Relaxed structures from a DFT study of the reaction La-O + H2O → La-OH + H-O of one molecule with one La-O bond in amorphous La2Si2O7

They can include metastable forms, forms that only their symmetry keeps from distorting, and reference structures, such as a clean host or a free molecule. Many lattices were held, and may come from another functional. Learned potentials proposed many of the starting structures, and made any amorphous part.

A cell of the film after the reaction (2 H, 20 La, 71 O and 20 Si atoms), relaxed in r2SCAN+rVV10:
113
Lattice="11.6534 -0.298 -0.0912 -0.302 11.5676 0.1782 -0.0929 0.1776 11.7196" pbc="T T T"
O 10.526 2.604 0.081
O 0.937 4.585 0.087
O 4.649 3.528 0.254
O 1.359 2.087 0.571
La 8.141 1.906 0.756
Si 0.304 3.257 0.858
La 9.517 8.616 1.019
O 9.656 11.247 1.149
H 0.64 9.904 1.208
O 10.957 5.986 1.297
O 5.494 7.902 1.276
La 3.147 7.582 1.362
O 3.644 10.98 1.588
Si 5.153 3.123 1.728
O 0.201 9.155 1.66
O 5.962 1.736 1.865
O 7.639 6.586 2.006
O 6.226 4.304 2.077
O 0.139 3.683 2.433
Si 6.66 7.87 2.406
O 7.645 9.161 2.376
Si 9.825 -0.01 2.572
O 8.27 0.386 2.782
O 8.928 3.108 2.822
O 3.046 5.758 2.805
O 3.949 3.199 2.855
Si 10.943 6.149 2.911
O 10.737 1.271 3.014
Si 3.088 10.631 3.08
O 2.779 9.037 3.185
O 1.63 11.353 3.233
Si 10.487 2.983 3.317
H 1.72 6.207 3.268
O 10.15 7.503 3.265
O 10.062 10.262 3.541
O 0.83 6.645 3.627
Si 3.651 4.584 3.743
O 10.327 4.903 3.743
La 7.632 4.936 3.753
O 6.231 7.696 3.971
La 0.464 9.368 4.042
La 6.371 0.786 4.087
O 4.086 11.147 4.211
La 1.671 1.671 4.345
O 4.959 4.96 4.625
O 2.432 4.053 4.719
La 8.478 8.958 4.708
O 11.058 2.793 4.873
O 7.032 2.587 5.52
La 0.587 5.021 5.744
O 8.027 6.772 5.719
O 8.023 11.184 5.669
O 3.436 1.649 5.771
O 10.537 8.683 5.853
O 0.853 11.064 5.861
O 8.688 4.386 6.134
La 5.533 7.007 6.188
O 5.622 11.152 6.385
La 9.584 1.484 6.545
O 3.204 6.101 6.505
O 1.101 7.641 6.492
O 10.516 6.188 6.558
O 3.564 8.684 6.606
Si 7.332 3.583 6.774
Si 8.894 5.893 6.755
La 3.987 3.655 6.858
Si 11.209 7.666 6.859
Si 7.057 10.724 6.924
La 3.388 11.095 6.856
O 0.674 1.569 6.952
O 6.196 4.685 7.032
Si 2.636 7.481 7.1
O 7.276 9.149 7.222
Si 0.235 11.455 7.331
O 1.689 3.89 7.555
O 10.33 11.087 7.648
O 10.81 3.167 7.797
O 7.858 0.16 7.947
O 8.006 2.83 8.009
Si 0.624 2.799 8.057
O 8.592 6.07 8.306
O 11.111 8.034 8.386
O 1.29 10.864 8.412
O 4.29 2.01 8.682
O 5.163 7.24 8.653
O 2.552 7.353 8.762
O 4.622 10.91 9.043
O 3.749 4.917 9.182
La 8.868 8.486 9.169
Si 3.903 6.496 9.393
Si 4.915 0.805 9.542
O 0.868 2.239 9.53
Si 7.809 0.317 9.583
La 9.402 4.035 9.677
O 6.437 1.076 10.125
O 9.022 1.223 10.128
La 0.957 9.141 10.107
O 7.487 10.359 10.292
O 10.628 5.936 10.438
La 5.527 8.99 10.416
La 2.85 3.191 10.57
O 10.421 9.511 10.679
La 11.252 0.439 10.892
O 3.899 0.775 10.859
O 7.586 7.699 10.899
O 4.159 6.856 10.962
O 7.773 4.023 11.251
O 3.323 9.601 11.252
O 1.233 7.305 11.587
O 1.315 11.097 11.64
Si 0.052 6.217 11.697
La 6.417 5.761 11.75
Si 2.913 11.076 11.827

A cell of the film with the gas or its products, at a minimum along the reaction's path (2 H, 20 La, 71 O and 20 Si atoms), relaxed in r2SCAN+rVV10:
113
Lattice="11.6534 -0.298 -0.0912 -0.302 11.5676 0.1782 -0.0929 0.1776 11.7196" pbc="T T T"
O 10.69 2.762 0.006
O 1.115 4.752 0.196
La 6.524 5.579 0.229
O 4.899 3.447 0.373
O 1.446 2.158 0.501
La 8.357 2.06 0.756
Si 0.449 3.37 0.831
La 9.398 8.938 0.86
O 10.214 -0.05 0.951
O 10.761 5.803 1.181
La 2.954 7.201 1.463
O 3.724 10.992 1.503
O 5.292 7.771 1.572
O 6.173 1.381 1.679
Si 5.514 2.848 1.725
O 6.793 3.843 2.004
O 7.375 9.203 2.123
O 3.758 5.351 2.404
O 7.441 6.547 2.379
O 0.357 3.622 2.461
Si 10.026 0.03 2.567
Si 6.525 7.881 2.619
Si 11.008 6.318 2.719
O 8.493 0.433 2.819
O 9.338 3.061 2.789
O 10.316 7.784 2.805
O 2.769 9.034 3.018
Si 3.132 10.622 2.974
O 4.536 2.901 3.058
O 1.679 11.353 3.15
O 0.93 6.855 3.225
O 11.033 1.119 3.273
Si 10.806 2.772 3.342
O 10.157 10.18 3.35
Si 4.108 4.427 3.657
La 7.972 4.735 3.813
O 10.404 5.306 3.813
La 6.497 0.701 4.047
La 0.562 9.367 4.013
O 4.104 11.14 4.145
O 6.242 8.114 4.192
La 1.968 1.662 4.393
O 2.782 4.03 4.547
O 5.303 5.014 4.581
La 8.591 8.905 4.642
O 11.279 2.964 4.881
O 7.285 2.614 5.273
La 0.91 5.293 5.276
O 8.205 6.635 5.555
O 10.654 8.501 5.683
O 8.185 11.177 5.675
O 0.99 10.99 5.79
O 3.595 1.636 5.905
La 5.701 6.886 6.168
O 8.826 4.301 6.351
O 3.227 6.08 6.418
O 5.806 11.122 6.406
La 9.767 1.439 6.455
O 1.213 7.715 6.549
O 10.674 6.086 6.644
O 3.764 8.593 6.622
Si 7.411 3.408 6.703
Si 9.027 5.884 6.732
O 0.816 1.537 6.838
La 3.51 10.967 6.752
Si 11.27 7.619 6.866
O 7.507 9.008 6.924
Si 7.235 10.612 6.899
La 3.973 3.695 6.988
O 6.262 4.456 7.048
Si 2.759 7.453 7.119
O 1.528 3.979 7.213
Si 0.375 11.433 7.25
O 10.47 11.052 7.529
O 7.993 2.445 7.836
Si 0.756 2.787 7.955
O 10.831 2.77 8.084
O 8.562 6.245 8.219
O 11.006 8.141 8.328
O 1.412 10.842 8.336
O 7.752 11.248 8.34
O 5.215 6.838 8.537
O 4.498 2.24 8.849
O 2.659 7.377 8.779
H 5.608 8.071 8.902
H 5.39 9.779 8.924
O 4.499 11.066 8.859
O 3.526 4.897 9.193
La 8.675 8.564 9.181
O 5.986 9.026 9.241
O 1.326 2.241 9.356
Si 4.949 0.854 9.505
La 9.345 4.049 9.509
Si 3.928 6.435 9.452
Si 7.957 0.268 9.71
La 0.985 9.17 10.02
O 6.482 0.87 10.122
O 9.076 1.347 10.129
O 10.767 5.753 10.25
La 11.418 0.62 10.727
La 3.044 3.208 10.702
O 10.473 9.569 10.654
O 3.927 0.739 10.814
O 7.817 10.518 10.832
O 4.223 6.74 11.014
O 7.828 4.134 11.151
O 7.66 7.823 11.237
O 3.35 9.57 11.236
La 5.789 9.49 11.588
O 1.306 11.093 11.597
Si -0.023 6.219 11.654
O 0.938 7.525 11.726
Si 2.9 11.041 11.765

A cell of the film with the gas or its products, at a minimum along the reaction's path (2 H, 20 La, 71 O and 20 Si atoms), relaxed in r2SCAN+rVV10:
113
Lattice="11.6534 -0.298 -0.0912 -0.302 11.5676 0.1782 -0.0929 0.1776 11.7196" pbc="T T T"
O 10.664 2.781 0.021
O 1.122 4.736 0.196
La 6.569 5.601 0.253
O 4.848 3.533 0.407
O 1.402 2.144 0.563
La 8.324 2.056 0.759
Si 0.424 3.385 0.846
La 9.288 8.978 0.81
O 10.175 -0.043 0.974
O 10.783 5.822 1.165
La 2.979 7.277 1.5
O 5.314 7.908 1.497
O 3.68 11.032 1.555
O 6.127 1.443 1.684
Si 5.492 2.92 1.742
O 6.795 3.884 2.005
O 7.471 9.24 2.301
O 7.397 6.594 2.377
O 0.343 3.678 2.471
O 3.837 5.482 2.509
Si 10.004 0.071 2.589
Si 6.499 7.956 2.595
Si 11.003 6.377 2.691
O 10.328 7.855 2.733
O 8.476 0.514 2.818
O 9.322 3.121 2.792
Si 3.107 10.657 3.023
O 4.543 2.982 3.093
O 2.767 9.066 3.08
O 0.924 6.901 3.22
O 1.643 11.379 3.161
O 11.018 1.174 3.273
Si 10.788 2.823 3.339
O 10.155 10.259 3.434
Si 4.142 4.5 3.73
La 7.949 4.781 3.822
O 10.38 5.397 3.807
La 6.466 0.738 4.036
La 0.541 9.408 4.016
O 6.142 8.108 4.174
O 4.05 11.206 4.201
La 1.978 1.686 4.381
O 2.792 4.083 4.578
La 8.595 8.917 4.594
O 5.333 5.032 4.7
O 11.265 3.026 4.877
O 7.201 2.653 5.274
La 0.897 5.337 5.254
O 8.179 6.66 5.569
O 8.158 11.257 5.624
O 10.679 8.479 5.671
O 1.049 11.019 5.81
O 3.599 1.677 5.893
La 5.714 7.059 6.173
O 8.772 4.314 6.329
La 9.801 1.457 6.397
O 3.276 6.121 6.424
O 5.794 11.171 6.436
O 1.221 7.701 6.639
Si 7.404 3.372 6.726
Si 9.004 5.886 6.731
O 10.652 6.087 6.66
O 3.774 8.641 6.655
O 0.831 1.572 6.847
O 7.523 9.062 6.801
Si 11.261 7.617 6.885
Si 7.249 10.665 6.856
La 3.523 11.044 6.852
La 3.925 3.693 6.983
Si 2.788 7.473 7.137
O 1.52 4.017 7.203
O 6.248 4.358 7.227
Si 0.391 11.464 7.249
O 10.475 11.062 7.455
O 8.054 2.39 7.798
Si 0.737 2.834 7.954
O 10.811 2.829 8.029
O 8.521 6.222 8.217
O 10.975 8.155 8.336
O 7.774 11.225 8.321
H 5.74 5.378 8.382
O 1.402 10.884 8.369
H 5.624 9.389 8.547
O 5.294 6.244 8.593
O 4.379 2.077 8.769
O 2.839 7.376 8.791
O 6.126 8.677 8.986
O 4.574 10.907 8.995
La 8.607 8.558 9.114
O 1.255 2.286 9.373
O 3.318 4.817 9.359
Si 4.963 0.78 9.507
La 9.368 4.047 9.526
Si 3.907 6.296 9.516
Si 7.935 0.269 9.683
O 6.503 0.996 10.032
O 9.079 1.309 10.138
La 0.924 9.209 10.054
O 10.797 5.746 10.24
La 11.375 0.618 10.747
O 10.463 9.663 10.653
La 3.017 3.046 10.767
O 7.684 10.496 10.786
O 3.994 0.668 10.854
O 4.319 6.805 10.988
O 7.808 4.126 11.13
La 5.606 9.267 11.118
O 7.683 7.79 11.2
O 3.212 9.519 11.333
Si 0.008 6.216 11.645
O 1.299 11.165 11.597
O 0.987 7.508 11.702
Si 2.879 11.034 11.825

A cell of the film after the gas was taken out (20 La, 70 O and 20 Si atoms), relaxed in r2SCAN+rVV10:
110
Lattice="11.6534 -0.298 -0.0912 -0.302 11.5676 0.1782 -0.0929 0.1776 11.7196" pbc="T T T"
O 10.655 2.692 0.022
O 1.095 7.418 0.11
La 6.485 5.507 0.207
O 4.851 3.38 0.329
O 1.486 2.296 0.5
La 8.286 2.016 0.76
Si 0.411 3.453 0.787
La 9.21 8.669 0.76
O 10.684 6.024 1.208
O 9.907 11.037 1.2
O 5.443 7.964 1.348
La 3.081 7.344 1.504
O 3.701 11.073 1.593
O 6.157 1.389 1.727
Si 5.444 2.829 1.717
O 6.698 3.861 1.997
O 7.483 6.588 2.197
O 0.263 3.847 2.391
O 3.875 5.453 2.422
O 7.601 9.203 2.399
Si 6.559 7.936 2.53
Si 10.057 -0.045 2.571
O 8.548 0.47 2.812
O 11.08 1.235 2.757
O 9.242 3.144 2.779
Si 10.952 6.464 2.769
O 10.306 7.965 2.849
O 4.437 2.907 3.011
O 2.795 9.077 3.088
Si 3.156 10.666 3.061
Si 10.745 2.789 3.188
O 0.879 6.917 3.279
O 1.692 11.383 3.254
Si 4.116 4.442 3.64
La 7.868 4.82 3.776
O 10.304 5.441 3.826
O 10.265 10.442 3.816
La 6.513 0.677 4.07
O 6.179 7.928 4.115
La 0.587 9.414 4.104
O 4.138 11.151 4.228
La 1.866 1.67 4.443
O 2.76 4.08 4.504
O 5.325 4.889 4.623
La 8.612 8.944 4.644
O 11.236 2.845 4.739
La 0.839 5.231 5.155
O 7.196 2.496 5.491
O 8.223 6.707 5.607
O 10.662 8.441 5.728
O 8.103 11.093 5.703
O 3.519 1.646 5.885
O 1.04 10.958 5.936
O 8.793 4.301 6.16
La 5.753 6.991 6.276
O 1.27 7.58 6.417
O 5.736 11.149 6.444
O 3.429 6.111 6.459
La 9.669 1.408 6.585
O 10.729 6.007 6.611
Si 9.079 5.831 6.663
O 3.695 8.685 6.681
Si 7.422 3.484 6.776
Si 11.366 7.522 6.816
O 0.692 1.532 6.873
La 4.043 3.684 6.877
La 3.512 11.068 6.936
Si 7.15 10.634 6.965
O 6.292 4.574 7.094
Si 2.787 7.442 7.092
O 1.59 3.944 7.158
O 7.344 9.04 7.213
Si 0.344 11.429 7.348
O 10.435 10.971 7.597
Si 0.716 2.836 7.93
O 8.088 2.71 8.007
O 10.812 2.953 7.975
O 8.019 -0.039 8.054
O 8.669 6.11 8.184
O 11.249 8.048 8.293
O 1.393 10.955 8.489
O 4.478 1.939 8.68
O 5.234 7.165 8.749
O 2.616 7.281 8.747
O 3.756 4.852 9.139
La 8.99 8.385 9.105
O 4.75 10.807 9.092
O 1.198 2.3 9.37
Si 3.939 6.424 9.422
Si 5.054 0.722 9.559
La 9.435 4.129 9.601
Si 7.936 0.17 9.694
La 1.043 9.176 10.085
O 6.565 0.962 10.167
O 9.136 1.083 10.251
O 10.623 6.12 10.329
La 5.538 8.901 10.528
O 7.595 10.223 10.461
La 3.063 3.1 10.582
O 10.496 9.475 10.637
O 3.989 0.697 10.833
La 11.429 0.527 10.902
O 4.113 6.733 11.012
O 7.632 7.603 10.954
O 7.839 4.088 11.173
O 3.347 9.541 11.319
Si -0.08 6.399 11.696
O 1.374 11.114 11.657
O 0.837 5.015 11.78
Si 2.971 11.037 11.849
